Relaxed crystal structures

TlCuSe (P4/nmm), relaxed in r2SCAN+rVV10:
{"group": "P4/nmm", "origin": 2, "cell": {"a": 4.007, "c": 8.336}, "sites": [["Cu", "2a", 0.75, 0.25, 0], ["Se", "2c", 0.25, 0.25, 0.1799], ["Tl", "2c", 0.25, 0.25, 0.6524]]}

TlCuSe (Pnma), relaxed in r2SCAN+rVV10:
{"group": "Pnma", "cell": {"a": 9.611, "b": 4.132, "c": 6.931}, "sites": [["Tl", "4c", -0.0068, 0.25, 0.7204], ["Cu", "4c", 0.238, 0.25, 0.0756], ["Se", "4c", 0.287, 0.25, 0.4115]]}

Tl2Cu2HfSe4 (C222), relaxed in r2SCAN+rVV10:
{"group": "C222", "cell": {"a": 5.776, "b": 13.357, "c": 5.773}, "sites": [["Hf", "2a", 0, 0, 0], ["Cu", "2b", 0, 0.5, 0], ["Cu", "2d", 0, 0, 0.5], ["Se", "8l", 0.2547, 0.1048, 0.2543], ["Tl", "4k", 0.25, 0.25, 0.7567]]}

Tl2Se (I422), relaxed in r2SCAN+rVV10:
{"group": "I422", "cell": {"a": 8.608, "c": 12.248}, "sites": [["Se", "2a", 0, 0, 0], ["Tl", "4e", 0, 0, 0.2689], ["Se", "8j", 0.3435, 0.8435, 0.25], ["Tl", "16k", 0.1613, 0.6378, 0.4016]]}

Tl4HfSe4 (P-43m), relaxed in r2SCAN+rVV10:
{"group": "P-43m", "cell": {"a": 6.589}, "sites": [["Tl", "4e", 0.2927, 0.2927, 0.2927], ["Hf", "1a", 0, 0, 0], ["Se", "4e", 0.7807, 0.7807, 0.7807]]}

Tl4HfSe4 (C2/m), relaxed in r2SCAN+rVV10:
{"group": "C2/m", "cell": {"a": 14.21, "b": 3.976, "c": 10.722, "beta": 122.84}, "sites": [["Hf", "2a", 0, 0, 0], ["Se", "4i", 0.6026, 0, 0.9448], ["Se", "4i", 0.1688, 0, 0.2845], ["Tl", "4i", 0.8159, 0, 0.2419], ["Tl", "4i", 0.5814, 0, 0.4011]]}

Tl2Cu2HfSe4 (C2/m), relaxed in r2SCAN+rVV10:
{"group": "C2/m", "cell": {"a": 14.29, "b": 3.876, "c": 7.876, "beta": 108.95}, "sites": [["Hf", "2a", 0, 0, 0], ["Se", "4i", 0.4822, 0, 0.2252], ["Se", "4i", 0.1951, 0, 0.1843], ["Cu", "4i", 0.3156, 0, 0.0136], ["Tl", "4i", 0.1387, 0, 0.5708]]}
